Relaxed structures from a DFT study of In on Te's site in free-standing monolayer 2H-MoTe2

They can include metastable forms and reference structures, such as a clean host or a free molecule. Learned potentials proposed many of the starting structures, and made any amorphous part.

A slab (InMo36Te71, charge -1, net moment 2 μB), relaxed in HSE06:
108
Lattice="21.0747 0 0 -10.5374 18.2512 0 0 0 20" pbc="T T F"
Te -0.001 2.016 8.136
Te 3.504 2.022 8.138
Te 17.569 2.025 8.138
Te -1.757 5.11 8.106
Te 1.756 5.109 8.106
Te -8.76 17.202 8.11
Te 8.763 17.205 8.114
Te 7.02 2.026 8.171
Te 10.537 2.028 8.187
Te 14.054 2.026 8.171
Te 5.259 5.064 8.175
Te 8.778 5.064 8.182
Te 12.296 5.064 8.181
Te 15.815 5.065 8.175
Te -3.513 8.125 8.162
Te 0 8.144 8.152
Te 3.513 8.124 8.162
Te 7.022 8.106 8.175
Te 10.537 8.103 8.185
Te 14.052 8.107 8.175
Te 8.778 11.144 8.173
Te 12.296 11.144 8.173
Te -5.266 11.153 8.176
Te -1.756 11.17 8.165
Te 1.756 11.17 8.165
Te 5.266 11.153 8.176
Te -7.016 14.182 8.162
Te -3.508 14.199 8.168
Te 0 14.206 8.176
Te 3.509 14.199 8.169
Te 7.016 14.183 8.162
Te 10.537 14.184 8.167
Te -5.27 17.235 8.171
Te -1.756 17.241 8.176
Te 1.757 17.241 8.176
Te 5.273 17.237 8.173
Mo 5.253 3.027 9.947
Mo 15.821 3.029 9.947
Mo -1.732 3.101 9.873
Mo 1.729 3.097 9.871
Mo -3.49 6.093 9.939
Mo -0.001 6.107 9.923
Mo 3.489 6.091 9.939
Mo -1.758 9.144 9.947
Mo 1.757 9.144 9.947
Mo -8.768 15.207 9.937
Mo 8.768 15.207 9.937
Mo -7.055 18.232 9.936
Mo 7.056 18.239 9.938
Mo 10.545 18.179 9.867
Mo 7.024 0.002 9.958
Mo 14.051 0.002 9.959
Mo 8.771 3.037 9.968
Mo 12.304 3.038 9.968
Mo 7.019 6.081 9.962
Mo 10.537 6.074 9.969
Mo 14.055 6.082 9.961
Mo -5.266 9.124 9.959
Mo 5.265 9.123 9.959
Mo 8.775 9.12 9.964
Mo 12.299 9.121 9.964
Mo -3.508 12.176 9.958
Mo 0 12.175 9.957
Mo 3.508 12.176 9.958
Mo 7.025 12.164 9.959
Mo 10.537 12.153 9.955
Mo 14.05 12.164 9.958
Mo -5.265 15.2 9.952
Mo -1.76 15.214 9.961
Mo 1.76 15.214 9.962
Mo 5.267 15.201 9.953
Mo 0 18.247 9.966
Te 3.437 2.029 11.704
Te 6.999 2.025 11.747
Te 10.537 2.027 11.749
Te 14.075 2.026 11.748
Te 17.635 2.033 11.708
Te -1.716 5.061 11.723
Te 1.714 5.058 11.722
Te 5.239 5.06 11.727
Te 15.834 5.062 11.727
Te -3.5 8.107 11.736
Te 0 8.12 11.723
Te 3.499 8.106 11.736
Te 7.016 8.106 11.749
Te 10.537 8.107 11.748
Te 14.058 8.107 11.749
Te -5.265 11.154 11.742
Te -1.755 11.159 11.743
Te 1.755 11.159 11.743
Te 5.265 11.154 11.742
Te 8.78 11.152 11.747
Te 12.294 11.152 11.747
Te -7.029 14.2 11.738
Te -3.516 14.2 11.748
Te 0 14.201 11.745
Te 3.516 14.2 11.748
Te 7.03 14.2 11.74
Te 10.538 14.2 11.719
Te -8.807 17.247 11.727
Te -5.289 17.241 11.726
Te -1.763 17.24 11.75
Te 5.291 17.242 11.726
Te 8.812 17.25 11.724
Te 8.771 5.065 11.752
Te 12.303 5.066 11.752
Te 1.763 17.24 11.751
In -0.003 1.967 11.894

A slab (InMo36Te71, charge -1), relaxed in HSE06:
108
Lattice="21.0747 0 0 -10.5374 18.2512 0 0 0 20" pbc="T T F"
Te 3.529 2.007 8.138
Te -1.772 5.114 8.131
Te 1.746 5.093 8.139
Te -8.75 17.201 8.132
Te -0.002 2.026 8.189
Te 7.03 2.021 8.182
Te 10.538 2.026 8.202
Te 14.048 2.027 8.188
Te 17.555 2.029 8.163
Te 5.253 5.06 8.201
Te 8.774 5.066 8.195
Te 12.29 5.068 8.196
Te 15.806 5.071 8.196
Te -3.518 8.127 8.184
Te -0.004 8.126 8.19
Te 3.509 8.119 8.183
Te 7.018 8.108 8.196
Te 10.532 8.108 8.204
Te 14.047 8.113 8.192
Te 12.293 11.15 8.193
Te -5.266 11.155 8.198
Te -1.753 11.164 8.184
Te 1.759 11.162 8.19
Te 5.268 11.154 8.204
Te 8.778 11.151 8.198
Te -7.015 14.182 8.185
Te -3.502 14.192 8.185
Te 0.007 14.199 8.197
Te 3.517 14.199 8.193
Te 7.025 14.193 8.19
Te 10.539 14.194 8.199
Te -5.258 17.226 8.19
Te -1.748 17.234 8.189
Te 1.762 17.238 8.192
Te 5.281 17.243 8.202
Te 8.78 17.229 8.164
Mo -1.78 3.12 9.91
Mo 1.784 3.055 9.89
Mo -10.48 18.192 9.911
Mo 7.037 -0.001 9.973
Mo 14.048 0.005 9.979
Mo 17.585 0.012 9.971
Mo 5.261 3.009 9.963
Mo 8.772 3.038 9.981
Mo 12.299 3.041 9.983
Mo 15.806 3.031 9.968
Mo -3.497 6.1 9.964
Mo -0.032 6.078 9.955
Mo 3.481 6.093 9.963
Mo 7.019 6.08 9.979
Mo 10.531 6.074 9.984
Mo 14.043 6.09 9.979
Mo -1.765 9.144 9.971
Mo 1.762 9.136 9.974
Mo 5.261 9.118 9.982
Mo 8.771 9.124 9.985
Mo 12.296 9.126 9.983
Mo 15.803 9.124 9.979
Mo -3.502 12.173 9.978
Mo 0.001 12.167 9.979
Mo 3.508 12.174 9.983
Mo 7.028 12.171 9.985
Mo 10.539 12.158 9.981
Mo 14.048 12.165 9.98
Mo -8.759 15.213 9.966
Mo -5.257 15.192 9.972
Mo -1.755 15.21 9.979
Mo 1.765 15.214 9.982
Mo 5.272 15.204 9.98
Mo 8.772 15.214 9.97
Mo -7.044 18.226 9.956
Mo 0.004 18.243 9.981
Te 3.465 2.007 11.739
Te 17.604 2.048 11.746
Te 1.714 5.037 11.738
Te 5.239 5.052 11.74
Te 15.818 5.069 11.744
Te -0.005 8.108 11.741
Te 10.544 14.205 11.746
Te -5.273 17.234 11.742
Te 8.821 17.265 11.747
Te 7.011 2.021 11.764
Te 10.536 2.025 11.762
Te 14.062 2.029 11.768
Te -1.745 5.068 11.767
Te 8.77 5.064 11.769
Te 12.295 5.068 11.769
Te -3.508 8.113 11.761
Te 3.499 8.101 11.765
Te 7.014 8.103 11.77
Te 10.533 8.108 11.765
Te 14.051 8.111 11.77
Te -5.264 11.155 11.761
Te -1.753 11.157 11.768
Te 1.756 11.154 11.768
Te 5.266 11.152 11.764
Te 8.781 11.154 11.771
Te 12.294 11.153 11.77
Te -7.02 14.197 11.762
Te -3.508 14.195 11.768
Te 0.004 14.197 11.763
Te 3.518 14.2 11.771
Te 7.032 14.205 11.77
Te -8.777 17.248 11.768
Te -1.755 17.236 11.767
Te 1.764 17.24 11.77
Te 5.287 17.248 11.751
In -0.074 1.988 11.869

A slab (InMo36Te71, charge -2, net moment 1 μB), relaxed in r2SCAN+rVV10:
108
Lattice="21.2375 0 0 -10.6187 18.3922 0 0 0 20" pbc="T T F"
Te 0.001 2.044 8.23
Te 3.565 2.026 8.177
Te 7.088 2.036 8.22
Te 10.62 2.039 8.235
Te 14.151 2.036 8.221
Te 17.668 2.026 8.174
Te -1.766 5.142 8.179
Te 1.77 5.146 8.174
Te 5.302 5.103 8.227
Te 8.85 5.104 8.234
Te 12.393 5.105 8.233
Te 15.939 5.105 8.226
Te -3.537 8.188 8.22
Te 0 8.194 8.216
Te 3.538 8.186 8.221
Te 7.076 8.172 8.234
Te 10.62 8.173 8.241
Te 14.164 8.175 8.234
Te -5.307 11.244 8.235
Te 1.767 11.25 8.225
Te 5.305 11.24 8.235
Te 8.846 11.24 8.234
Te 12.39 11.242 8.234
Te -1.769 11.252 8.226
Te -7.07 14.301 8.22
Te -3.533 14.305 8.225
Te -0.001 14.307 8.23
Te 3.53 14.302 8.226
Te 7.067 14.299 8.22
Te 10.616 14.314 8.228
Te -8.819 17.352 8.172
Te -5.296 17.363 8.217
Te -1.764 17.365 8.225
Te 1.764 17.364 8.225
Te 5.295 17.361 8.217
Te 8.817 17.357 8.177
Mo 1.825 3.104 9.931
Mo 19.41 3.092 9.934
Mo 10.624 18.325 9.93
Mo 5.31 3.042 10.001
Mo 15.929 3.045 10.002
Mo 8.848 3.058 10.024
Mo 12.392 3.06 10.024
Mo -3.521 6.145 10.001
Mo 0.004 6.148 9.996
Mo 3.521 6.143 10.001
Mo 7.079 6.127 10.02
Mo 10.621 6.124 10.028
Mo 14.163 6.129 10.02
Mo -5.302 9.2 10.024
Mo -1.769 9.213 10.015
Mo 1.77 9.212 10.015
Mo 5.305 9.196 10.024
Mo 8.845 9.196 10.028
Mo 12.395 9.199 10.028
Mo -7.077 12.267 10.024
Mo -3.533 12.269 10.024
Mo 0 12.268 10.023
Mo 3.531 12.265 10.024
Mo 7.074 12.264 10.024
Mo 10.617 12.263 10.02
Mo -8.83 15.338 10.001
Mo -5.3 15.32 10.015
Mo -1.768 15.327 10.023
Mo 1.766 15.326 10.023
Mo 5.296 15.318 10.015
Mo 8.826 15.338 10.001
Mo -7.071 18.383 9.995
Mo -3.528 18.385 10.015
Mo 0 18.382 10.024
Mo 3.528 18.385 10.015
Mo 7.064 18.39 9.996
In 0.003 2.043 11.828
Te 3.49 2.039 11.784
Te 7.064 2.036 11.81
Te 10.62 2.038 11.814
Te 14.174 2.037 11.81
Te 17.742 2.039 11.79
Te -1.74 5.072 11.784
Te 1.743 5.074 11.788
Te 5.285 5.093 11.788
Te 8.843 5.103 11.816
Te 12.4 5.104 11.816
Te 15.956 5.096 11.789
Te -3.525 8.167 11.81
Te 0 8.173 11.798
Te 3.526 8.165 11.81
Te 7.072 8.167 11.817
Te 10.621 8.173 11.816
Te 14.169 8.17 11.816
Te -5.306 11.244 11.815
Te -1.769 11.243 11.817
Te 1.766 11.241 11.818
Te 5.304 11.24 11.815
Te 8.848 11.247 11.816
Te 12.388 11.249 11.816
Te -7.082 14.322 11.81
Te -3.54 14.31 11.817
Te -0.001 14.307 11.818
Te 3.537 14.307 11.818
Te 7.079 14.32 11.81
Te 10.616 14.335 11.788
Te -8.869 17.412 11.789
Te -5.315 17.374 11.796
Te -1.771 17.37 11.818
Te 1.771 17.368 11.817
Te 5.313 17.372 11.798
Te 8.867 17.416 11.784

A slab (InMo36Te71, charge -2, net moment 1 μB), relaxed in r2SCAN+rVV10:
108
Lattice="21.2375 0 0 -10.6187 18.3922 0 0 0 20" pbc="T T F"
Te -1.789 5.212 8.132
Te -8.774 17.305 8.135
Te 3.575 2.02 8.176
Te 7.096 2.035 8.215
Te 10.617 2.041 8.249
Te 14.14 2.036 8.222
Te 17.651 2.027 8.197
Te 8.845 5.106 8.236
Te 12.39 5.106 8.235
Te 1.767 5.153 8.176
Te -3.547 8.222 8.207
Te 3.541 8.193 8.215
Te 7.075 8.171 8.236
Te 14.16 8.177 8.234
Te -5.299 11.247 8.241
Te 1.769 11.249 8.222
Te 5.306 11.238 8.249
Te 8.848 11.241 8.235
Te 12.392 11.239 8.234
Te -1.763 11.257 8.219
Te -7.044 14.277 8.207
Te -3.523 14.304 8.219
Te 0.001 14.306 8.239
Te 3.53 14.299 8.228
Te 7.064 14.292 8.223
Te 8.811 17.335 8.194
Te -1.762 17.366 8.222
Te 1.761 17.365 8.229
Te 5.282 17.353 8.228
Te 5.288 5.096 8.268
Te 15.948 5.116 8.265
Te 0 8.188 8.257
Te 10.616 8.172 8.255
Te 10.635 14.318 8.265
Te -5.3 17.365 8.258
Te -0.043 2.021 8.461
Mo 3.504 -0.001 10.011
Mo 7.116 0.01 10.023
Mo 5.321 2.996 10.017
Mo 15.904 3.024 10.016
Mo 8.835 3.064 10.031
Mo 12.393 3.066 10.031
Mo 1.947 3.167 9.976
Mo 19.248 3.293 9.979
Mo -0.02 6.104 10.011
Mo 7.087 6.135 10.03
Mo 10.618 6.113 10.033
Mo 14.146 6.142 10.027
Mo -3.488 6.215 10.012
Mo 3.486 6.176 10.017
Mo -5.305 9.204 10.027
Mo -1.797 9.235 10.02
Mo 1.797 9.224 10.023
Mo 5.302 9.184 10.031
Mo 8.834 9.203 10.033
Mo 12.401 9.203 10.031
Mo 10.622 12.244 10.028
Mo -7.072 12.263 10.027
Mo -3.515 12.276 10.025
Mo 0.002 12.257 10.025
Mo 3.521 12.266 10.028
Mo 7.082 12.263 10.031
Mo -8.752 15.331 10.013
Mo -5.291 15.285 10.02
Mo -1.774 15.332 10.025
Mo 1.77 15.326 10.026
Mo 5.291 15.308 10.024
Mo 8.802 15.326 10.016
Mo 10.699 18.092 9.98
Mo -0.006 18.374 10.028
Mo 3.516 18.386 10.024
Mo 7.041 18.366 10.013
In -0.066 2.009 11.452
Te 3.524 2.027 11.831
Te 7.081 2.033 11.834
Te 10.617 2.039 11.812
Te 14.157 2.035 11.827
Te 17.702 2.027 11.816
Te 1.747 5.105 11.83
Te 5.278 5.09 11.774
Te 8.842 5.104 11.828
Te 12.395 5.106 11.827
Te 15.957 5.111 11.773
Te -3.539 8.21 11.834
Te -0.002 8.179 11.776
Te 3.531 8.181 11.834
Te 7.072 8.169 11.828
Te 10.618 8.173 11.811
Te 14.165 8.176 11.824
Te -5.297 11.248 11.812
Te 1.766 11.245 11.829
Te 5.304 11.24 11.812
Te 8.849 11.246 11.828
Te 12.393 11.244 11.824
Te -1.763 11.252 11.828
Te -7.049 14.289 11.834
Te -3.527 14.306 11.828
Te -0.001 14.305 11.812
Te 3.532 14.302 11.825
Te 7.071 14.306 11.827
Te 10.635 14.328 11.773
Te -5.309 17.367 11.776
Te -1.767 17.365 11.829
Te 1.764 17.365 11.824
Te 5.291 17.359 11.811
Te 8.835 17.379 11.819
Te -1.782 5.169 11.868
Te -8.807 17.333 11.867

A slab (InMo36Te71, charge -2, net moment 1 μB), relaxed in r2SCAN+rVV10:
108
Lattice="21.2375 0 0 -10.6187 18.3922 0 0 0 20" pbc="T T F"
Te 0.018 2.041 7.909
Te 17.707 2.024 8.01
Te 3.543 2.056 8.004
Te -1.746 5.093 8.022
Te 1.789 5.149 7.979
Te 5.317 5.115 8.042
Te 0.002 8.194 8.035
Te 3.543 8.192 8.049
Te 10.617 14.305 8.047
Te 8.817 17.338 7.977
Te -8.869 17.384 8.021
Te -5.32 17.377 8.046
Te 5.283 17.352 8.029
Te 7.082 2.043 8.054
Te 10.621 2.041 8.069
Te 14.164 2.035 8.055
Te 8.858 5.106 8.071
Te 12.403 5.103 8.074
Te 15.951 5.097 8.053
Te -3.529 8.172 8.056
Te 7.084 8.178 8.067
Te 10.628 8.171 8.079
Te 14.171 8.168 8.076
Te -5.308 11.241 8.073
Te -1.774 11.25 8.061
Te 5.305 11.242 8.064
Te 8.85 11.239 8.068
Te 12.394 11.239 8.075
Te 1.762 11.252 8.054
Te -7.082 14.31 8.057
Te -3.546 14.311 8.064
Te -0.012 14.309 8.062
Te 3.522 14.3 8.052
Te 7.066 14.295 8.051
Te -1.777 17.371 8.061
Te 1.755 17.366 8.058
Mo 21.141 0.046 9.723
Mo -1.684 2.984 9.745
Mo 1.729 3.11 9.718
Mo 3.526 0.025 9.817
Mo 7.07 -0.002 9.847
Mo 15.953 3.047 9.828
Mo 5.301 3.069 9.824
Mo -3.514 6.117 9.83
Mo 0.044 6.141 9.806
Mo 3.535 6.135 9.819
Mo -1.761 9.203 9.845
Mo 1.765 9.211 9.839
Mo -8.859 15.341 9.829
Mo -5.315 15.339 9.849
Mo 5.289 15.321 9.838
Mo 8.84 15.338 9.822
Mo 7.073 18.349 9.802
Mo 3.533 18.378 9.842
Mo 8.848 3.059 9.859
Mo 12.399 3.054 9.859
Mo 7.082 6.132 9.852
Mo 10.63 6.124 9.867
Mo 14.183 6.117 9.859
Mo -5.294 9.193 9.861
Mo 5.309 9.2 9.854
Mo 8.853 9.197 9.864
Mo 12.399 9.193 9.869
Mo -7.076 12.271 9.862
Mo -3.539 12.269 9.86
Mo -0.004 12.268 9.854
Mo 3.53 12.265 9.852
Mo 7.075 12.261 9.855
Mo 10.617 12.267 9.856
Mo -1.777 15.331 9.857
Mo 1.76 15.324 9.853
Mo -0.007 18.387 9.857
Te 7.047 2.044 11.636
Te 10.621 2.039 11.649
Te 14.195 2.031 11.634
Te 17.798 2.009 11.589
Te 3.439 2.079 11.579
Te -1.695 5.018 11.577
Te 1.746 5.058 11.606
Te 5.288 5.103 11.623
Te 15.978 5.078 11.633
Te -3.511 8.146 11.638
Te 0.007 8.156 11.623
Te 3.525 8.161 11.63
Te 7.073 8.171 11.649
Te -1.77 11.237 11.646
Te 1.764 11.238 11.644
Te 5.303 11.243 11.646
Te -7.099 14.339 11.641
Te -3.553 14.317 11.649
Te -0.007 14.308 11.649
Te 3.535 14.307 11.644
Te 7.081 14.326 11.629
Te 10.611 14.338 11.627
Te -5.348 17.396 11.628
Te -1.786 17.376 11.648
Te 1.769 17.369 11.645
Te 5.319 17.369 11.623
Te 8.863 17.427 11.612
Te -8.937 17.464 11.566
Te 8.845 5.103 11.65
Te 12.41 5.097 11.652
Te 10.625 8.172 11.657
Te 14.179 8.162 11.653
Te -5.306 11.242 11.652
Te 8.848 11.249 11.651
Te 12.39 11.25 11.652
In 0.035 2.038 12.091

A slab (InMo36Te71, charge -2, net moment 1 μB), relaxed in HSE06:
108
Lattice="21.0747 0 0 -10.5374 18.2512 0 0 0 20" pbc="T T F"
Te 3.544 2.009 8.181
Te 7.037 2.02 8.223
Te 10.537 2.023 8.241
Te 14.038 2.02 8.224
Te 17.529 2.01 8.18
Te -1.756 5.106 8.183
Te 1.757 5.109 8.18
Te 5.261 5.065 8.236
Te 8.78 5.066 8.237
Te 12.295 5.066 8.237
Te 15.815 5.065 8.237
Te -3.511 8.126 8.223
Te 0 8.125 8.229
Te 3.511 8.127 8.223
Te 7.022 8.113 8.236
Te 10.538 8.111 8.245
Te 14.054 8.112 8.237
Te -5.264 11.155 8.241
Te -1.754 11.162 8.231
Te 1.754 11.162 8.23
Te 5.265 11.156 8.24
Te 8.779 11.156 8.236
Te 12.296 11.156 8.236
Te -7.011 14.188 8.223
Te -3.504 14.193 8.23
Te 0 14.195 8.237
Te 3.504 14.193 8.23
Te 7.012 14.19 8.222
Te 10.538 14.205 8.235
Te -8.747 17.217 8.179
Te -5.257 17.23 8.229
Te -1.75 17.231 8.23
Te 1.75 17.231 8.23
Te 5.257 17.231 8.228
Te 8.75 17.22 8.181
Te 0.001 2.029 8.252
Mo 1.826 3.086 9.933
Mo 19.247 3.079 9.935
Mo 10.542 18.17 9.932
Mo 17.555 -0.002 9.996
Mo 5.276 3.014 9.999
Mo 8.779 3.037 10.021
Mo 12.296 3.037 10.021
Mo 15.799 3.014 10.001
Mo -3.492 6.104 10
Mo 0.002 6.092 9.997
Mo 3.492 6.104 10
Mo 7.026 6.085 10.017
Mo 10.538 6.077 10.024
Mo 14.048 6.084 10.018
Mo -5.263 9.126 10.022
Mo -1.761 9.141 10.014
Mo 1.761 9.142 10.014
Mo 5.264 9.126 10.021
Mo 8.775 9.129 10.023
Mo 12.299 9.129 10.024
Mo -7.022 12.171 10.021
Mo -3.503 12.173 10.022
Mo 0 12.17 10.022
Mo 3.504 12.173 10.021
Mo 7.022 12.172 10.02
Mo 10.538 12.166 10.016
Mo -8.754 15.217 9.999
Mo -5.256 15.197 10.014
Mo -1.754 15.208 10.021
Mo 1.755 15.208 10.021
Mo 5.258 15.198 10.013
Mo 8.754 15.217 9.998
Mo -7.019 18.246 9.996
Mo -3.497 18.247 10.014
Mo 0 18.241 10.022
Mo 3.497 18.247 10.014
In 0.003 2.026 11.821
Te 3.475 2.026 11.781
Te 7.014 2.021 11.803
Te 10.537 2.023 11.803
Te 14.06 2.021 11.803
Te 17.598 2.025 11.784
Te -1.735 5.039 11.782
Te 1.737 5.041 11.784
Te 5.245 5.056 11.774
Te 8.774 5.066 11.806
Te 12.3 5.065 11.807
Te 15.83 5.056 11.775
Te -3.501 8.106 11.804
Te 0 8.107 11.786
Te 3.502 8.107 11.803
Te 7.018 8.108 11.806
Te 10.537 8.112 11.803
Te 14.057 8.107 11.806
Te -5.265 11.156 11.803
Te -1.754 11.154 11.809
Te 1.754 11.155 11.809
Te 5.265 11.156 11.803
Te 8.781 11.162 11.805
Te 12.294 11.162 11.806
Te -7.024 14.207 11.802
Te -3.511 14.197 11.809
Te 0 14.196 11.807
Te 3.511 14.197 11.808
Te 7.025 14.208 11.802
Te 10.537 14.223 11.773
Te -5.273 17.239 11.785
Te -1.757 17.235 11.808
Te 1.757 17.235 11.809
Te 5.273 17.24 11.785
Te -8.796 17.269 11.783
Te 8.799 17.272 11.779

A slab (InMo36Te71, charge -2, net moment 1 μB), relaxed in HSE06:
108
Lattice="21.0747 0 0 -10.5374 18.2512 0 0 0 20" pbc="T T F"
Te -1.781 5.192 8.129
Te -8.69 17.156 8.13
Te 3.547 2 8.183
Te 7.042 2.017 8.221
Te 14.027 2.02 8.229
Te 17.512 2.014 8.213
Te 1.749 5.114 8.183
Te 8.773 5.066 8.242
Te 12.292 5.066 8.243
Te 3.511 8.133 8.221
Te 7.018 8.107 8.242
Te 14.048 8.116 8.238
Te -3.523 8.169 8.211
Te 12.296 11.15 8.238
Te -1.748 11.173 8.225
Te 1.755 11.165 8.229
Te 8.777 11.154 8.243
Te -6.981 14.159 8.211
Te -3.492 14.193 8.225
Te 0.002 14.197 8.249
Te 3.501 14.188 8.237
Te 7.006 14.18 8.229
Te -1.747 17.231 8.229
Te 1.744 17.232 8.237
Te 5.227 17.214 8.225
Te 8.744 17.2 8.212
Te 10.532 2.025 8.259
Te 5.241 5.054 8.283
Te 15.823 5.082 8.276
Te 0 8.129 8.269
Te 10.532 8.109 8.263
Te -5.257 11.16 8.25
Te 5.263 11.15 8.259
Te 10.556 14.204 8.275
Te -5.255 17.229 8.27
Te -0.05 2 8.469
Mo 7.069 0.01 10.025
Mo 5.281 2.962 10.018
Mo 8.762 3.043 10.032
Mo 12.295 3.041 10.032
Mo 15.77 3.005 10.017
Mo 1.931 3.143 9.974
Mo 19.1 3.303 9.981
Mo -0.025 6.058 10.011
Mo 3.449 6.135 10.018
Mo 7.033 6.089 10.031
Mo 10.531 6.064 10.033
Mo 14.032 6.101 10.027
Mo -3.466 6.184 10.012
Mo -5.269 9.131 10.026
Mo 5.26 9.109 10.032
Mo 8.761 9.131 10.033
Mo 12.305 9.132 10.031
Mo -1.788 9.171 10.021
Mo 1.787 9.159 10.025
Mo 10.543 12.143 10.027
Mo -7.021 12.165 10.026
Mo -3.485 12.184 10.025
Mo 0.002 12.163 10.027
Mo 3.491 12.172 10.03
Mo 7.024 12.169 10.032
Mo -8.673 15.199 10.012
Mo -5.246 15.16 10.02
Mo -1.76 15.215 10.027
Mo 1.758 15.21 10.029
Mo 5.248 15.189 10.026
Mo 8.732 15.197 10.017
Mo 10.652 17.934 9.981
Mo -7.061 18.243 10.011
Mo -0.007 18.231 10.03
Mo 3.484 18.245 10.026
Mo 6.957 18.21 10.012
In -0.08 1.983 11.446
Te 3.496 2.007 11.823
Te 7.027 2.015 11.831
Te 10.532 2.023 11.805
Te 14.044 2.019 11.823
Te 17.56 2.012 11.8
Te 5.231 5.048 11.761
Te 1.729 5.067 11.823
Te 8.77 5.065 11.823
Te 12.297 5.067 11.819
Te 15.832 5.079 11.763
Te -0.004 8.119 11.766
Te 3.502 8.121 11.831
Te 7.016 8.105 11.823
Te 10.534 8.11 11.802
Te 14.052 8.115 11.819
Te -3.515 8.157 11.83
Te -5.257 11.161 11.802
Te -1.749 11.168 11.824
Te 1.752 11.161 11.826
Te 5.262 11.151 11.805
Te 8.78 11.158 11.82
Te 12.297 11.155 11.819
Te -6.988 14.171 11.83
Te -3.497 14.195 11.824
Te 0 14.196 11.806
Te 3.504 14.191 11.82
Te 7.014 14.195 11.823
Te 10.558 14.213 11.763
Te -5.265 17.231 11.765
Te -1.752 17.231 11.826
Te 1.749 17.233 11.82
Te 5.238 17.22 11.815
Te 8.766 17.242 11.801
Te -1.777 5.15 11.871
Te -8.724 17.18 11.87

A slab (InMo36Te71, charge +1, net moment 4 μB), relaxed in HSE06:
108
Lattice="21.0747 0 0 -10.5374 18.2512 0 0 0 20" pbc="T T F"
Te 17.541 2.02 8.031
Te -1.76 5.092 8.032
Te -0.007 2.032 8.063
Te 3.527 2.029 8.057
Te 7.027 2.031 8.108
Te 10.534 2.03 8.112
Te 14.05 2.032 8.121
Te 1.767 5.086 8.062
Te 5.268 5.071 8.115
Te 8.784 5.072 8.117
Te 12.29 5.073 8.114
Te 15.806 5.07 8.096
Te -3.515 8.11 8.121
Te 0.006 8.117 8.106
Te 3.522 8.118 8.1
Te 7.027 8.112 8.114
Te 10.534 8.114 8.114
Te 14.045 8.113 8.114
Te -5.272 11.156 8.112
Te -1.756 11.159 8.105
Te 1.757 11.155 8.111
Te 5.27 11.153 8.115
Te 8.782 11.151 8.114
Te 12.293 11.15 8.117
Te -7.026 14.191 8.108
Te -3.513 14.193 8.113
Te -0.002 14.197 8.113
Te 3.512 14.194 8.111
Te 7.024 14.184 8.1
Te 10.536 14.195 8.115
Te -8.774 17.224 8.057
Te -5.273 17.24 8.115
Te -1.754 17.239 8.113
Te 1.752 17.235 8.105
Te 5.268 17.23 8.107
Te 8.773 17.22 8.063
Mo 1.767 3.044 9.817
Mo 19.268 3.07 9.797
Mo -10.533 18.241 9.817
Mo 3.479 0.019 9.88
Mo 7.026 0.007 9.897
Mo 10.544 0.003 9.902
Mo 17.579 0.026 9.874
Mo 5.253 3.03 9.889
Mo 8.778 3.042 9.904
Mo 12.286 3.047 9.903
Mo 15.856 3.047 9.883
Mo 17.582 6.038 9.882
Mo -0.013 6.057 9.874
Mo 3.497 6.09 9.886
Mo 7.027 6.084 9.902
Mo 10.541 6.092 9.906
Mo 14.062 6.077 9.9
Mo -1.748 9.132 9.894
Mo 1.768 9.119 9.894
Mo 5.269 9.122 9.902
Mo 8.781 9.126 9.906
Mo 12.289 9.119 9.906
Mo 15.798 9.129 9.902
Mo -7.026 12.17 9.904
Mo -3.511 12.161 9.902
Mo -0.003 12.166 9.9
Mo 3.512 12.168 9.901
Mo 7.028 12.169 9.902
Mo 10.538 12.165 9.902
Mo -8.778 15.228 9.889
Mo -5.274 15.205 9.897
Mo -1.758 15.211 9.901
Mo 1.757 15.212 9.9
Mo 5.28 15.203 9.894
Mo 8.768 15.22 9.886
Mo 3.511 18.241 9.894
Te 3.471 2.028 11.675
Te 7.011 2.031 11.687
Te 10.535 2.028 11.694
Te 14.071 2.031 11.667
Te 17.611 2.023 11.678
Te -1.728 5.03 11.677
Te 1.737 5.039 11.663
Te 5.256 5.066 11.672
Te 8.78 5.071 11.692
Te 12.296 5.071 11.693
Te 15.82 5.062 11.684
Te -3.505 8.092 11.667
Te 0.006 8.098 11.668
Te 3.512 8.104 11.689
Te 7.023 8.11 11.693
Te 10.533 8.114 11.699
Te 14.049 8.109 11.693
Te 1.757 11.149 11.685
Te -5.269 11.156 11.694
Te -1.754 11.151 11.693
Te 5.268 11.154 11.689
Te 8.781 11.156 11.694
Te 12.293 11.154 11.692
Te -7.034 14.206 11.687
Te -3.517 14.195 11.687
Te 0 14.196 11.688
Te 3.517 14.198 11.686
Te 7.031 14.2 11.689
Te 10.534 14.208 11.672
Te -5.287 17.248 11.667
Te -1.758 17.241 11.687
Te 1.759 17.237 11.692
Te 5.284 17.239 11.668
Te -8.802 17.273 11.675
Te 8.798 17.27 11.663
In 0.007 2.023 11.969
